Computed properties of Rb3Na2AuSb2 (R-3m)

The starting structure is a guess, made by putting other elements into another crystal's structure, and relaxing or resizing it with learned potentials.

How was it computed?
Our DFT code relaxed the cell in r2SCAN, with our DFT code's soft PAW datasets, plane waves to 500 eV, Gaussian smearing of 0.02 eV. That geometry also served for the hybrid HSE06 (our DFT code). A copy was also relaxed with PBEsol (our DFT code).

Computing times, on virtual CPUs of a shared AMD EPYC server
Method | k-points | One run
r2SCAN (our DFT code) | 5×5×5 | 48 s on 1 CPU
r2SCAN (VASP) | 5×5×5 | not given
PBEsol (our DFT code) | 5×5×5 | 31 s on 1 CPU
MS-PBEl (VASP) | 5×5×5 | not given
r2SCAN+D4 (our DFT code) | 5×5×5 | 26 s on 1 CPU
HISS (our DFT code) | 3×3×3 | 66 s on 1 CPU
HSE06 (our DFT code) | 3×3×3 | 58 s on 1 CPU
One run is the wall time to compute the 8-atom cell from scratch, at fixed geometry with those k-points, plus any analysis of its bands, orbitals and charges, which differs between methods. Semilocal runs correct the energies, forces and stresses of HISS (our DFT code) and HSE06 (our DFT code) for a coarse k-mesh, and a single run's time leaves them out.

Spin-orbit coupling is left out of the properties listed below, though the crystal holds Sb. The HSE06 k-mesh is coarse, which can put its gap about 0.1 eV off.

Where are the atoms?
data_Rb3Na2AuSb2
_symmetry_space_group_name_H-M 'R-3m'
_symmetry_Int_Tables_number 166
_cell_length_a 5.801
_cell_length_b 5.801
_cell_length_c 28.317
_cell_angle_alpha 90
_cell_angle_beta 90
_cell_angle_gamma 120
loop_
_atom_site_label
_atom_site_fract_x
_atom_site_fract_y
_atom_site_fract_z
Na1 0 0 0.2843
Rb1 0 0 0
Rb2 0 0 0.1342
Sb1 0 0 0.4054
Au1 0 0 0.5

What does the calculation predict?
Property | Method and value
Band gap (eV) | r2SCAN gives 1.20, HSE06 gives 1.30, PBEsol gives 0.72
Formation energy (eV/atom) | r2SCAN gives −0.592, PBEsol gives −0.446
Volume per atom (Å³) | r2SCAN gives 34.38, PBEsol gives 33.48
Bulk modulus (GPa) | PBEsol gives 19
Harmonic-mean electron mass (m_e) | r2SCAN gives 0.202, HSE06 gives 0.182, PBEsol gives 0.169
Harmonic-mean hole mass (m_e) | r2SCAN gives 0.55, HSE06 gives 0.51, PBEsol gives 0.50

In r2SCAN the gap is indirect; the valence edge is mainly Sb p.

What is known of its stability?
At 0 K, PBEsol finds no imaginary vibration at the zone centre.